Relaxed point defects in BiNbO4 (Cc)

Each is one defect in a periodic cell, named by the atoms that it adds and removes. Nearby atoms may have rearranged, and its site needn't be the most stable one. Unless it was free, the lattice is the bulk crystal's, which may come from another functional.

Zr in place of one Nb atom (Bi12Nb11O48Zr, charge +1), loosely relaxed in r2SCAN:
72
Lattice="4.818 -7.4677 5.7795 4.818 7.4677 5.7795 -2.508 0 11.0983" pbc="T T T"
O 1.314 -0.085 4.1
O 2.781 2.37 4.313
O 2.704 -2.52 4.47
Nb 1.82 1.198 5.471
O 3.555 0.397 5.987
O 3.529 -4.552 6.061
O 3.55 5.396 6.178
O 0.79 0.055 6.845
O 2.059 2.582 7.024
O 2.107 -2.428 7.224
Bi 4.57 -1.137 7.167
Bi 4.573 3.724 7.201
Bi 4.507 -6.055 7.261
Nb 1.249 -1.172 8.266
Nb 1.17 3.699 8.254
O 5.426 -4.493 8.418
O 5.441 0.395 8.39
O 5.403 5.231 8.455
Nb 7.244 -3.572 8.692
O 2.919 -5.379 8.849
O 2.992 -0.451 8.788
O 2.92 4.261 8.979
O 0.508 0.631 9.468
O 1.385 1.857 9.626
Bi 3.952 -3.843 9.99
O 1.303 -2.395 10.003
Bi 3.874 1.063 10.013
O 6.216 2.384 9.998
Bi 3.885 5.968 9.95
O 6.245 -2.647 10.127
O 7.583 -0.112 10.183
O 4.783 -5.404 11.138
Nb 0.572 -3.698 11.148
O 4.799 -0.506 11.17
O 4.786 4.592 11.298
Nb 6.667 -1.171 11.446
Nb 6.59 3.643 11.354
Zr 0.536 1.264 11.541
O 2.306 -4.531 11.561
O 2.39 0.394 11.599
O 2.32 5.434 11.652
O -0.603 -0.097 12.465
Bi 3.301 -6.11 12.712
O 0.84 -2.485 12.78
Bi 3.291 -1.118 12.768
O 5.59 2.607 12.804
O 1.035 2.769 12.789
O 5.602 -2.334 12.879
O 6.918 0.13 12.946
Bi 3.306 4.061 12.966
O 4.133 -4.547 13.906
O 4.148 0.443 13.942
Nb -0.095 -1.334 13.977
O 4.115 5.755 14.108
Nb 5.976 1.311 14.191
O 1.608 -0.361 14.278
O 1.704 -5.473 14.361
O 1.642 4.776 14.47
Bi 2.678 -3.927 15.534
Bi 2.648 1.089 15.508
O 4.983 2.38 15.579
O 5.036 -2.83 15.682
O 6.244 -0.179 15.654
Bi 2.598 6.172 15.769
O 3.508 -0.535 16.629
O 3.471 4.467 16.73
O 3.502 -5.39 16.809
Nb 5.371 -1.338 16.863
O 4.303 2.605 18.341
O 4.304 -2.326 18.39
O 5.631 0.095 18.416
Nb 4.761 1.232 19.617

Zr in place of one Nb atom (Bi12Nb11O48Zr, charge +3), loosely relaxed in r2SCAN:
72
Lattice="4.818 -7.4677 5.7795 4.818 7.4677 5.7795 -2.508 0 11.0983" pbc="T T T"
Nb 2.367 -1.064 2.852
O 2.578 -2.638 4.312
O 1.388 -0.137 4.289
O 2.763 2.278 4.28
Nb 1.677 1.176 5.739
O 3.527 -4.519 6.02
O 3.533 5.397 5.965
O 3.535 0.462 6.071
O 2.039 2.717 7.026
O 2.027 -2.418 7.134
O 0.797 0.14 7.061
Bi 4.484 -6.014 7.21
Bi 4.458 -1.066 7.222
Bi 4.504 3.946 7.21
O 5.368 5.558 8.297
O 5.416 -4.493 8.394
O 5.399 0.471 8.36
Nb 1.187 3.706 8.426
Nb 1.256 -1.361 8.503
O 2.872 -5.287 8.731
O 2.889 4.675 8.703
Nb 7.104 -3.696 8.927
O 2.903 -0.388 8.861
O -0.04 -0.24 9.703
O 1.52 2.476 9.858
Bi 3.754 -3.837 10.029
O 1.521 -2.6 9.956
Bi 4.104 1.222 9.959
Bi 3.837 6.134 9.956
O 6.261 -2.553 10.051
O 6.187 2.277 10.062
O 7.498 -0.108 10.167
Zr 0.406 1.183 10.97
O 4.716 4.477 11.035
O 4.723 -5.458 11.107
O 4.753 -0.405 11.158
Nb 6.615 3.705 11.328
Nb 0.475 -3.699 11.404
O 2.325 5.308 11.509
O 2.298 -4.521 11.601
Nb 6.647 -1.103 11.651
O 2.398 0.778 11.854
Bi 3.409 3.838 12.637
Bi 3.265 -6.091 12.747
O 0.798 -2.283 12.673
O -0.411 0.337 12.671
O 2.077 1.941 12.677
O 5.504 -2.266 12.782
Bi 3.444 -1.174 12.831
O 5.224 2.622 12.77
O 6.936 0.242 12.938
O 4.124 -4.504 13.903
O 4.174 5.33 13.854
O 4.197 0.345 14.05
O 1.829 4.165 14.185
O 1.702 -5.452 14.374
O 1.689 -0.534 14.461
Nb 5.894 1.282 14.465
Bi 2.63 5.94 15.344
Bi 2.625 -3.816 15.465
O 4.875 -2.526 15.454
Bi 2.523 1.095 15.543
O 4.966 2.431 15.615
O 6.346 -0.084 15.765
O 3.508 4.537 16.676
O 3.529 -5.233 16.758
O 3.509 -0.479 16.794
Nb 5.253 -1.4 16.978
O 4.567 -2.615 18.291
O 4.382 2.635 18.415
O 5.66 0.022 18.492
Nb 4.814 1.123 19.767

Zr in place of one Nb atom (Bi12Nb11O48Zr, charge +2, atomic moments summing to 0.9 μB), loosely relaxed in r2SCAN:
72
Lattice="4.818 -7.4677 5.7795 4.818 7.4677 5.7795 -2.508 0 11.0983" pbc="T T T"
Nb 2.402 -1.297 3.189
O 2.804 -2.694 4.343
O 1.495 -0.084 4.311
O 2.757 2.418 4.488
Nb 1.725 1.296 5.894
O 3.568 5.381 5.871
O 3.549 -4.559 6.005
O 3.578 0.412 6.031
O 2.145 -2.368 7.033
O 0.79 0.09 7.031
Bi 4.428 -6.046 7.228
Bi 4.423 -1.139 7.193
O 2.217 2.603 7.23
Bi 4.477 3.988 7.208
O 5.469 5.648 8.223
O 5.451 0.407 8.318
O 5.407 -4.518 8.39
Nb 1.137 -1.443 8.433
O 2.96 4.741 8.684
O 2.925 -5.358 8.796
O 2.935 -0.485 8.755
Nb 7.216 1.187 8.756
Nb 7.093 -3.724 8.952
O -0.001 -0.284 9.613
O 1.549 -2.645 9.876
Bi 3.883 1.101 9.886
Bi 3.777 -3.824 10.028
O 6.235 -2.472 9.951
O 6.259 2.356 9.997
O 1.698 2.618 9.954
Bi 3.819 6.204 9.973
O 7.599 -0.088 10.167
Zr 0.509 1.265 10.728
O 4.811 4.524 11.002
O 4.843 -0.367 11.137
O 4.801 -5.375 11.178
Nb 0.481 -3.614 11.41
O 2.319 0.488 11.46
Nb 6.494 3.615 11.525
O 2.392 5.48 11.53
Nb 6.607 -1.089 11.616
O 2.36 -4.405 11.666
Bi 3.24 3.78 12.511
O 0.81 -2.109 12.589
Bi 3.216 -6.069 12.75
O 5.634 -2.422 12.677
Bi 3.146 -1.01 12.711
O -0.18 0.591 12.79
O 5.589 2.577 12.795
O 0.479 1.755 12.931
O 7.015 0.14 12.983
O 4.212 5.168 13.789
O 4.157 0.489 13.924
O 4.281 -4.686 14.046
Nb 5.949 -3.596 14.238
O 1.734 4.216 14.181
O 1.725 -5.437 14.328
O 1.72 -0.431 14.379
Nb 5.892 1.245 14.468
Bi 2.555 5.911 15.298
Bi 2.593 -3.899 15.534
O 5.018 -2.496 15.475
Bi 2.565 1.109 15.607
O 6.376 -0.122 15.725
O 5.056 2.398 15.67
O 3.541 4.542 16.616
O 3.482 -5.408 16.723
O 3.549 -0.48 16.719
Nb 5.296 -1.293 17.126
O 4.581 -2.636 18.251
O 4.448 2.682 18.402
O 5.682 0.077 18.482

Zr in place of one Nb atom (Bi26Nb25O104Zr, charge -1), loosely relaxed in r2SCAN:
156
Lattice="-10.8901 -4.9785 -6.0098 3.564 -7.4677 11.3286 -8.5801 2.4892 10.868" pbc="T T T"
O -9.428 -5.094 -1.729
Bi -5.858 -3.872 -1.595
O -8.081 -2.641 -1.639
O -10.897 -2.91 -0.684
Nb -9.172 -8.646 -0.211
Nb -9.184 -3.694 -0.164
O -7.3 -4.541 -0.018
Nb -3.105 -1.196 0.05
Bi -12.553 -3.598 0.941
O -10.05 -4.87 1.019
O -8.712 -7.307 1.102
O -8.694 -2.346 1.126
Bi -6.487 -6.101 1.176
O -3.966 -2.401 1.216
Bi -6.466 -1.1 1.184
O -11.536 -7.034 2.081
O -11.516 -2.074 2.086
O -5.46 -4.559 2.31
Nb -15.88 -3.788 2.355
O -13.996 -2.936 2.521
Nb -9.812 -6.265 2.597
Nb -9.803 -1.288 2.597
O -7.931 -10.387 2.738
O -7.926 -5.424 2.75
Nb -3.74 -3.779 2.82
O -1.865 -2.934 2.974
O -16.77 -2.619 3.512
O -15.404 -5.139 3.646
Bi -13.177 -6.357 3.723
O -10.661 -5.077 3.78
O -9.351 -7.61 3.887
Bi -7.102 -3.869 3.945
O -9.323 -2.636 3.893
Bi -7.117 -8.849 3.967
O -4.589 -7.564 4.009
O -4.603 -2.587 3.993
O -3.261 -5.124 4.111
O -3.264 -0.152 4.114
Bi -1.036 -1.382 4.177
O -12.165 -7.898 4.858
O -12.132 -2.939 4.857
O -6.164 -10.379 5.108
O -6.083 -5.408 5.085
O -6.085 -0.433 5.083
O -0.026 -2.92 5.322
O -14.566 -2.071 5.313
Nb -10.437 -8.674 5.378
Nb -10.422 -3.7 5.376
O -8.576 -9.496 5.537
O -8.54 -4.542 5.525
Nb -4.366 -6.186 5.606
Nb -4.366 -1.211 5.592
O -2.486 -7.03 5.759
O -2.488 -2.062 5.75
O -16.031 -4.831 6.425
O -17.484 -2.415 6.382
Bi -13.784 -3.615 6.517
O -11.285 0.082 6.545
O -11.284 -4.889 6.551
Bi -7.674 -11.066 6.703
O -9.965 -7.317 6.664
Bi -7.724 -6.097 6.731
O -9.951 -2.352 6.67
Bi -7.737 -1.12 6.714
O -5.237 -7.353 6.787
O -5.226 -2.398 6.77
O -3.884 -4.827 6.887
O -3.884 0.142 6.876
O -3.847 -9.744 6.959
O 0.868 -4.874 6.987
Bi -1.654 -3.608 6.957
O -12.786 -7.039 7.631
O -12.772 -2.072 7.649
O -6.706 -9.532 7.885
O -6.709 -4.554 7.865
Nb -17.166 -3.717 7.876
O -6.709 0.408 7.852
O -0.648 -7.007 8.096
Nb -11.067 -6.267 8.144
O -15.259 -2.927 8.065
Nb -11.057 -1.283 8.148
O -9.189 -10.388 8.309
O -9.178 -5.423 8.3
O -9.173 -0.447 8.299
Nb -4.961 -8.781 8.363
Nb -4.988 -3.771 8.377
O -3.109 -2.925 8.524
O -3.105 -7.866 8.561
Nb 1.076 -6.248 8.592
O -16.665 -5.129 9.187
O -11.923 -10.048 9.325
Bi -14.455 -6.343 9.265
O -11.922 -5.068 9.315
O -11.918 -0.092 9.317
O -10.589 -7.614 9.432
O -10.581 -2.633 9.441
Bi -8.352 -8.843 9.5
O -5.821 -7.554 9.55
Bi -8.356 -3.868 9.5
O -5.853 -2.583 9.546
Bi -8.348 1.115 9.494
O -4.507 -5.113 9.668
Bi -2.274 -6.328 9.755
O 0.227 -5.059 9.778
O 1.551 -7.604 9.888
O -13.412 -7.888 10.406
O -13.414 -2.923 10.406
O -7.34 -5.411 10.638
O -7.339 -0.426 10.64
O -15.873 -7.016 10.848
Nb -11.694 -8.667 10.917
O -1.263 -7.893 10.868
Nb -11.693 -3.697 10.915
O -9.806 -9.504 11.081
Nb -5.619 -6.201 11.135
O -9.807 -4.539 11.069
O -9.8 0.453 11.074
Nb -5.616 -1.199 11.154
O -3.723 -7.007 11.324
O -3.738 -2.049 11.303
Bi -15.06 -8.573 12.046
O -12.543 -9.862 12.094
O -12.551 -4.885 12.091
O -11.212 -7.306 12.194
O -11.217 -2.346 12.205
O -6.473 -7.38 12.326
Bi -8.99 -6.089 12.276
O -6.48 -2.394 12.321
Bi -8.99 -1.11 12.271
O -5.147 -4.832 12.429
Bi -2.92 -3.605 12.505
O -0.422 -4.882 12.557
O 0.911 -7.325 12.674
O -14.024 -7.051 13.193
O -7.968 -4.549 13.41
O -7.981 0.392 13.452
O -1.891 -7.031 13.655
Nb -12.312 -6.261 13.694
O -10.435 -5.392 13.83
Nb -6.244 -3.782 13.916
O -4.36 -7.906 14.082
O -4.366 -2.929 14.076
Nb -0.156 -6.252 14.16
O -11.78 -7.595 14.961
Bi -9.602 -8.857 15.065
O -7.098 -7.567 15.101
Bi -9.608 -3.871 15.062
O -7.101 -2.591 15.093
O -5.771 -5.13 15.21
Bi -3.539 -6.352 15.281
O -8.594 -5.42 16.181
Zr -12.919 -8.687 16.442
Nb -6.878 -6.185 16.698
O -4.989 -7.026 16.853
Bi -10.282 -6.091 17.856
O -6.4 -4.834 17.985
